Relaxed structures from a DFT study of interstitial Fe at the Lomer edge dislocation in Si (Fd-3m)

They can include metastable forms and reference structures, such as a clean host or a free molecule. Learned potentials proposed many of the starting structures, and made any amorphous part.

The defect in the dipole's cell (FeSi560, net moment 2 μB), relaxed in r2SCAN:
561
Lattice="19.118 -19.3038 -1.9265 19.1181 19.3038 1.9234 0 0 15.3992" pbc="T T T"
Si 19.198 -17.249 -0.002
Si 21.215 -15.867 -0.002
Si 17.389 -15.842 -0.002
Si 15.894 -11.68 -0.001
Si 19.628 -11.74 -0.002
Si 23.468 -11.733 -0.003
Si 12.126 -11.556 -0.001
Si 25.448 -10.368 -0.002
Si 10.194 -10.292 -0.001
Si 14.05 -10.293 -0.002
Si 17.783 -10.319 -0.002
Si 21.551 -10.346 -0.002
Si 8.274 -6.472 -0.001
Si 12.117 -6.47 -0.001
Si 15.829 -6.308 -0.001
Si 19.533 -6.194 -0.002
Si 23.397 -6.165 -0.002
Si 27.353 -6.036 -0.002
Si 31.275 -6.034 -0.002
Si 10.195 -5.238 -0.001
Si 6.491 -5.023 -0.001
Si 13.9 -5.021 -0.001
Si 17.582 -4.815 -0.002
Si 21.395 -4.803 -0.002
Si 25.292 -4.742 -0.003
Si 33.338 -4.739 -0.002
Si 29.314 -4.57 -0.002
Si 9 -1.246 -0.001
Si 11.381 -1.244 -0.001
Si 5.41 -0.766 0
Si 14.938 -0.803 -0.002
Si 1.54 -0.71 0
Si 18.836 -0.707 -0.001
Si 22.744 -0.68 -0.002
Si 35.904 -0.667 -0.003
Si 26.671 -0.547 -0.002
Si 31.963 -0.544 -0.003
Si 18.849 -18.593 1.923
Si 17.579 -14.486 1.923
Si 21.394 -14.496 1.923
Si 19.531 -13.107 1.923
Si 23.395 -13.135 1.922
Si 15.826 -12.992 1.924
Si 10.195 -9.011 1.924
Si 14.051 -9.008 1.923
Si 17.784 -8.983 1.923
Si 21.552 -8.955 1.923
Si 25.449 -8.933 1.922
Si 29.312 -8.925 1.923
Si 8.262 -7.748 1.924
Si 12.127 -7.746 1.923
Si 15.895 -7.621 1.923
Si 19.628 -7.562 1.923
Si 23.469 -7.568 1.922
Si 27.376 -7.482 1.923
Si 10.196 -3.992 1.924
Si 6.584 -3.722 1.925
Si 13.806 -3.723 1.926
Si 17.402 -3.456 1.921
Si 21.219 -3.433 1.924
Si 25.171 -3.346 1.923
Si 33.464 -3.341 1.922
Si 29.316 -3.11 1.923
Si 8.506 -2.478 1.925
Si 11.885 -2.476 1.924
Si 4.987 -2.099 1.925
Si 15.41 -2.105 1.933
Si 19.207 -2.041 1.924
Si 23.067 -2.027 1.925
Si 35.57 -2.02 1.922
Si 27.062 -1.895 1.923
Si 31.57 -1.894 1.922
Si 7.937 1.896 1.924
Si 12.446 1.901 1.926
Si 3.937 2.021 1.925
Si 16.416 2.035 1.927
Si 20.31 2.039 1.918
Si 24.103 2.098 1.923
Si 34.52 2.1 1.922
Si 27.623 2.478 1.922
Si 31.001 2.479 1.923
Si 10.19 3.113 1.925
Si 6.042 3.343 1.924
Si 14.332 3.361 1.922
Si 18.268 3.461 1.943
Si 22.112 3.455 1.916
Si 25.7 3.721 1.923
Si 32.923 3.723 1.922
Si 29.312 3.993 1.922
Si 8.256 7.485 1.924
Si 12.126 7.488 1.926
Si 16.031 7.574 1.924
Si 19.877 7.561 1.919
Si 23.612 7.622 1.923
Si 27.38 7.747 1.922
Si 10.191 8.93 1.925
Si 14.053 8.939 1.925
Si 17.953 8.956 1.923
Si 21.723 8.983 1.922
Si 25.456 9.009 1.923
Si 23.681 12.993 1.923
Si 16.111 13.137 1.924
Si 19.976 13.108 1.924
Si 18.113 14.497 1.924
Si 21.929 14.487 1.923
Si 19.198 -17.249 3.848
Si 21.215 -15.867 3.848
Si 17.389 -15.842 3.848
Si 15.894 -11.68 3.848
Si 19.628 -11.74 3.848
Si 23.469 -11.733 3.847
Si 12.127 -11.556 3.848
Si 25.448 -10.368 3.847
Si 10.195 -10.291 3.849
Si 14.05 -10.292 3.848
Si 17.783 -10.319 3.848
Si 21.551 -10.346 3.847
Si 8.274 -6.473 3.849
Si 12.115 -6.473 3.849
Si 15.829 -6.307 3.847
Si 19.533 -6.195 3.848
Si 23.398 -6.166 3.848
Si 27.352 -6.035 3.848
Si 31.275 -6.034 3.848
Si 10.195 -5.238 3.849
Si 6.491 -5.024 3.849
Si 17.583 -4.814 3.847
Si 21.397 -4.806 3.848
Si 25.292 -4.741 3.848
Si 33.338 -4.739 3.847
Si 29.314 -4.571 3.848
Si 9.004 -1.243 3.849
Si 11.386 -1.243 3.849
Si 5.411 -0.766 3.85
Si 14.981 -0.758 3.848
Si 1.54 -0.71 3.849
Si 22.722 -0.672 3.847
Si 35.904 -0.666 3.847
Si 26.664 -0.544 3.847
Si 31.962 -0.543 3.847
Si 7.545 0.545 3.849
Si 12.843 0.548 3.848
Si 3.603 0.668 3.849
Si 16.791 0.673 3.843
Si 20.652 0.698 3.841
Si 24.527 0.765 3.847
Si 34.096 0.767 3.847
Si 28.121 1.245 3.847
Si 30.503 1.245 3.847
Si 10.192 4.574 3.85
Si 6.169 4.741 3.849
Si 21.93 4.81 3.844
Si 25.61 5.023 3.847
Si 33.017 5.024 3.847
Si 29.313 5.239 3.847
Si 8.23 6.037 3.849
Si 16.106 6.17 3.847
Si 19.986 6.199 3.847
Si 23.681 6.307 3.846
Si 27.392 6.472 3.848
Si 31.234 6.473 3.847
Si 17.955 10.347 3.848
Si 21.723 10.319 3.847
Si 25.457 10.293 3.848
Si 14.056 10.372 3.85
Si 16.038 11.734 3.849
Si 19.879 11.741 3.848
Si 23.613 11.68 3.847
Si 12.13 11.823 3.85
Si 22.118 15.843 3.848
Si 18.292 15.868 3.849
Si 20.309 17.25 3.848
Si 13.898 -5.024 3.85
Si 18.842 -0.713 3.852
Si 14.212 4.747 3.851
Si 18.119 4.819 3.868
Si 12.151 6.041 3.851
Si 18.849 -18.593 5.773
Si 17.579 -14.486 5.773
Si 21.394 -14.496 5.772
Si 19.531 -13.107 5.773
Si 23.396 -13.136 5.772
Si 15.826 -12.993 5.773
Si 10.195 -9.011 5.774
Si 14.051 -9.008 5.773
Si 17.784 -8.983 5.773
Si 21.552 -8.956 5.773
Si 25.449 -8.933 5.772
Si 29.312 -8.924 5.772
Si 8.262 -7.748 5.774
Si 12.126 -7.746 5.774
Si 15.895 -7.621 5.772
Si 19.629 -7.562 5.773
Si 23.47 -7.569 5.772
Si 27.376 -7.482 5.772
Si 10.195 -3.992 5.774
Si 6.584 -3.722 5.774
Si 13.807 -3.719 5.773
Si 17.39 -3.46 5.773
Si 21.217 -3.437 5.773
Si 25.165 -3.343 5.772
Si 33.464 -3.341 5.772
Si 29.313 -3.108 5.772
Si 8.506 -2.477 5.773
Si 11.884 -2.477 5.774
Si 4.987 -2.099 5.774
Si 15.404 -2.096 5.772
Si 19.199 -2.055 5.775
Si 23.059 -2.023 5.772
Si 35.57 -2.02 5.772
Si 27.058 -1.894 5.772
Si 31.568 -1.894 5.772
Si 7.939 1.895 5.774
Si 12.449 1.896 5.774
Si 3.938 2.021 5.774
Si 16.451 2.019 5.772
Si 20.313 2.047 5.768
Si 24.106 2.097 5.773
Si 34.521 2.1 5.771
Si 27.624 2.479 5.772
Si 31.001 2.478 5.772
Si 10.193 3.111 5.774
Si 6.044 3.343 5.774
Si 14.344 3.343 5.773
Si 18.296 3.428 5.778
Si 22.118 3.458 5.772
Si 25.702 3.722 5.772
Si 32.923 3.723 5.772
Si 29.313 3.993 5.772
Si 8.257 7.485 5.774
Si 12.129 7.486 5.776
Si 16.038 7.571 5.775
Si 19.88 7.563 5.775
Si 23.613 7.62 5.772
Si 27.381 7.747 5.773
Si 10.193 8.929 5.775
Si 14.057 8.935 5.774
Si 17.956 8.957 5.774
Si 21.725 8.984 5.773
Si 25.456 9.008 5.772
Si 23.681 12.993 5.772
Si 16.112 13.137 5.774
Si 19.976 13.108 5.773
Si 18.113 14.497 5.773
Si 21.929 14.487 5.773
Si 19.198 -17.249 7.698
Si 21.215 -15.867 7.697
Si 17.389 -15.842 7.698
Si 15.894 -11.68 7.698
Si 19.628 -11.74 7.698
Si 23.469 -11.733 7.697
Si 12.127 -11.555 7.698
Si 25.449 -10.369 7.697
Si 10.194 -10.292 7.699
Si 14.051 -10.292 7.698
Si 17.783 -10.319 7.698
Si 21.552 -10.347 7.697
Si 8.274 -6.473 7.699
Si 12.116 -6.47 7.698
Si 15.826 -6.31 7.698
Si 19.531 -6.195 7.697
Si 23.397 -6.167 7.697
Si 27.351 -6.034 7.697
Si 31.275 -6.033 7.696
Si 10.194 -5.238 7.699
Si 6.491 -5.023 7.699
Si 13.9 -5.021 7.698
Si 17.579 -4.817 7.698
Si 21.396 -4.808 7.697
Si 25.289 -4.74 7.697
Si 33.337 -4.739 7.697
Si 29.313 -4.57 7.697
Si 9.004 -1.244 7.698
Si 11.386 -1.244 7.699
Si 5.411 -0.766 7.699
Si 14.978 -0.764 7.698
Si 1.54 -0.71 7.699
Si 18.851 -0.71 7.698
Si 22.725 -0.671 7.698
Si 35.904 -0.666 7.696
Si 26.665 -0.544 7.697
Si 31.962 -0.543 7.697
Si 7.546 0.545 7.699
Si 12.843 0.546 7.699
Si 3.604 0.668 7.699
Si 16.786 0.669 7.698
Si 20.663 0.706 7.698
Si 24.53 0.765 7.698
Si 34.096 0.767 7.696
Si 28.122 1.245 7.697
Si 30.504 1.245 7.697
Si 10.193 4.573 7.699
Si 6.169 4.741 7.699
Si 14.218 4.74 7.699
Si 18.112 4.808 7.698
Si 21.928 4.813 7.698
Si 25.609 5.023 7.697
Si 33.016 5.024 7.697
Si 29.313 5.239 7.697
Si 8.231 6.036 7.699
Si 12.155 6.036 7.699
Si 16.109 6.167 7.699
Si 19.978 6.194 7.698
Si 23.68 6.308 7.698
Si 27.392 6.472 7.697
Si 31.234 6.474 7.697
Si 17.956 10.348 7.699
Si 21.725 10.32 7.698
Si 25.457 10.292 7.698
Si 14.058 10.37 7.699
Si 16.038 11.735 7.699
Si 19.88 11.741 7.698
Si 23.614 11.681 7.698
Si 12.131 11.822 7.699
Si 22.118 15.843 7.698
Si 18.292 15.868 7.698
Si 20.309 17.25 7.698
Si 18.849 -18.593 9.623
Si 17.579 -14.486 9.623
Si 21.394 -14.496 9.622
Si 19.531 -13.107 9.622
Si 23.395 -13.136 9.622
Si 15.826 -12.992 9.623
Si 10.195 -9.012 9.623
Si 14.051 -9.008 9.624
Si 17.783 -8.983 9.623
Si 21.552 -8.956 9.622
Si 25.449 -8.934 9.622
Si 29.312 -8.925 9.621
Si 8.262 -7.747 9.624
Si 12.126 -7.747 9.622
Si 15.895 -7.621 9.624
Si 19.629 -7.562 9.622
Si 23.47 -7.569 9.622
Si 27.376 -7.483 9.621
Si 10.195 -3.992 9.624
Si 6.584 -3.722 9.624
Si 13.807 -3.719 9.624
Si 17.39 -3.46 9.622
Si 21.217 -3.437 9.622
Si 25.165 -3.343 9.622
Si 33.463 -3.341 9.622
Si 29.313 -3.109 9.622
Si 8.506 -2.477 9.623
Si 11.884 -2.477 9.624
Si 4.987 -2.099 9.624
Si 15.404 -2.095 9.624
Si 19.199 -2.055 9.622
Si 23.058 -2.023 9.623
Si 35.569 -2.02 9.621
Si 27.058 -1.894 9.622
Si 31.568 -1.894 9.622
Si 7.939 1.895 9.624
Si 12.449 1.896 9.623
Si 3.938 2.021 9.624
Si 16.451 2.019 9.625
Si 20.313 2.046 9.628
Si 24.106 2.097 9.623
Si 34.521 2.1 9.621
Si 27.624 2.479 9.622
Si 31.001 2.478 9.622
Si 10.193 3.111 9.624
Si 6.044 3.343 9.623
Si 14.344 3.343 9.625
Si 18.296 3.428 9.619
Si 22.118 3.458 9.625
Si 25.702 3.722 9.622
Si 32.923 3.723 9.622
Si 29.313 3.993 9.622
Si 8.257 7.484 9.623
Si 12.129 7.486 9.622
Si 16.038 7.571 9.623
Si 19.88 7.563 9.622
Si 23.613 7.62 9.623
Si 27.381 7.747 9.622
Si 10.193 8.929 9.622
Si 14.057 8.935 9.624
Si 17.956 8.957 9.624
Si 21.725 8.984 9.623
Si 25.456 9.008 9.623
Si 23.681 12.993 9.623
Si 16.111 13.137 9.624
Si 19.976 13.108 9.623
Si 18.113 14.497 9.623
Si 21.928 14.487 9.623
Si 19.198 -17.249 11.548
Si 21.215 -15.867 11.547
Si 17.389 -15.842 11.547
Si 15.893 -11.68 11.548
Si 19.627 -11.74 11.547
Si 23.468 -11.733 11.547
Si 12.126 -11.556 11.548
Si 25.448 -10.368 11.547
Si 10.194 -10.291 11.549
Si 14.05 -10.292 11.548
Si 17.783 -10.319 11.548
Si 21.551 -10.346 11.547
Si 8.274 -6.472 11.549
Si 12.115 -6.473 11.547
Si 15.829 -6.307 11.549
Si 19.533 -6.195 11.547
Si 23.398 -6.167 11.546
Si 27.353 -6.035 11.546
Si 31.275 -6.034 11.546
Si 10.195 -5.238 11.548
Si 6.491 -5.024 11.548
Si 13.898 -5.024 11.546
Si 17.584 -4.814 11.549
Si 21.397 -4.806 11.547
Si 25.292 -4.742 11.546
Si 33.338 -4.739 11.547
Si 29.314 -4.571 11.546
Si 9.004 -1.243 11.548
Si 11.386 -1.243 11.549
Si 5.411 -0.766 11.549
Si 14.981 -0.758 11.548
Si 1.54 -0.71 11.549
Si 18.842 -0.713 11.545
Si 22.722 -0.672 11.549
Si 35.904 -0.666 11.546
Si 26.664 -0.544 11.548
Si 31.962 -0.543 11.547
Si 7.545 0.545 11.549
Si 12.843 0.548 11.549
Si 3.603 0.668 11.549
Si 24.528 0.765 11.549
Si 34.096 0.767 11.546
Si 28.121 1.245 11.547
Si 30.503 1.245 11.547
Si 10.192 4.574 11.548
Si 6.169 4.741 11.548
Si 14.212 4.747 11.546
Si 18.119 4.819 11.529
Si 25.61 5.023 11.548
Si 33.017 5.024 11.546
Si 29.313 5.239 11.547
Si 8.23 6.037 11.548
Si 12.151 6.041 11.546
Si 23.681 6.307 11.549
Si 27.392 6.472 11.547
Si 31.234 6.474 11.547
Si 17.955 10.347 11.549
Si 21.723 10.319 11.548
Si 25.457 10.293 11.547
Si 14.056 10.372 11.547
Si 16.038 11.734 11.548
Si 19.879 11.741 11.548
Si 23.613 11.68 11.548
Si 12.13 11.823 11.547
Si 22.118 15.843 11.548
Si 18.292 15.868 11.548
Si 20.309 17.25 11.548
Si 16.791 0.673 11.553
Si 20.652 0.698 11.555
Si 21.93 4.81 11.553
Si 16.106 6.17 11.55
Si 19.986 6.199 11.55
Si 18.849 -18.593 13.473
Si 17.578 -14.486 13.472
Si 21.393 -14.496 13.472
Si 19.53 -13.107 13.472
Si 23.394 -13.135 13.472
Si 15.825 -12.993 13.473
Si 10.195 -9.011 13.474
Si 14.051 -9.008 13.473
Si 17.784 -8.983 13.473
Si 21.552 -8.955 13.472
Si 25.449 -8.933 13.472
Si 29.312 -8.925 13.472
Si 8.262 -7.747 13.474
Si 12.127 -7.746 13.473
Si 15.895 -7.621 13.473
Si 19.628 -7.562 13.472
Si 23.469 -7.568 13.472
Si 27.376 -7.482 13.471
Si 10.196 -3.992 13.474
Si 6.584 -3.723 13.473
Si 13.806 -3.723 13.47
Si 17.402 -3.456 13.474
Si 21.219 -3.433 13.471
Si 25.171 -3.346 13.471
Si 33.464 -3.341 13.472
Si 29.316 -3.109 13.471
Si 8.506 -2.478 13.472
Si 11.885 -2.476 13.473
Si 4.987 -2.099 13.474
Si 15.41 -2.105 13.462
Si 19.207 -2.04 13.473
Si 23.067 -2.027 13.47
Si 35.57 -2.02 13.471
Si 27.062 -1.895 13.471
Si 31.57 -1.894 13.472
Si 7.937 1.896 13.473
Si 12.446 1.901 13.471
Si 3.937 2.021 13.474
Si 16.416 2.034 13.469
Si 20.31 2.039 13.478
Si 24.103 2.098 13.473
Si 34.52 2.1 13.471
Si 27.623 2.478 13.472
Si 31.002 2.479 13.472
Si 10.19 3.113 13.473
Si 6.042 3.343 13.473
Si 14.332 3.361 13.475
Si 18.268 3.461 13.454
Si 22.112 3.454 13.481
Si 25.7 3.721 13.472
Si 32.923 3.723 13.471
Si 29.312 3.993 13.472
Si 8.256 7.485 13.473
Si 12.126 7.488 13.472
Si 16.031 7.574 13.473
Si 19.877 7.561 13.478
Si 23.612 7.622 13.472
Si 27.381 7.747 13.472
Si 10.191 8.93 13.472
Si 14.053 8.939 13.472
Si 17.953 8.956 13.475
Si 21.723 8.983 13.474
Si 25.456 9.009 13.473
Si 23.681 12.993 13.472
Si 16.111 13.137 13.473
Si 19.976 13.108 13.473
Si 18.113 14.497 13.473
Si 21.928 14.487 13.473
Si 7.545 0.545 15.398
Si 12.831 0.552 15.398
Si 16.708 0.642 15.398
Si 3.603 0.668 15.399
Si 20.675 0.699 15.397
Si 24.537 0.766 15.398
Si 34.097 0.767 15.396
Si 28.124 1.245 15.396
Si 30.506 1.246 15.397
Fe 18.458 2.098 15.398
Si 10.188 4.573 15.398
Si 6.167 4.741 15.398
Si 14.197 4.752 15.398
Si 18.079 4.829 15.398
Si 21.923 4.815 15.398
Si 25.606 5.022 15.397
Si 33.015 5.024 15.397
Si 29.311 5.239 15.397
Si 8.228 6.037 15.398
Si 12.142 6.043 15.398
Si 16.084 6.174 15.398
Si 19.97 6.185 15.398
Si 23.677 6.309 15.397
Si 27.39 6.472 15.397
Si 31.232 6.473 15.396
Si 17.955 10.348 15.398
Si 21.724 10.32 15.397
Si 25.457 10.293 15.397
Si 14.056 10.372 15.398
Si 16.037 11.735 15.398
Si 19.879 11.741 15.398
Si 23.614 11.681 15.397
Si 12.13 11.823 15.398
Si 22.118 15.843 15.398
Si 18.292 15.868 15.398
Si 20.309 17.25 15.397
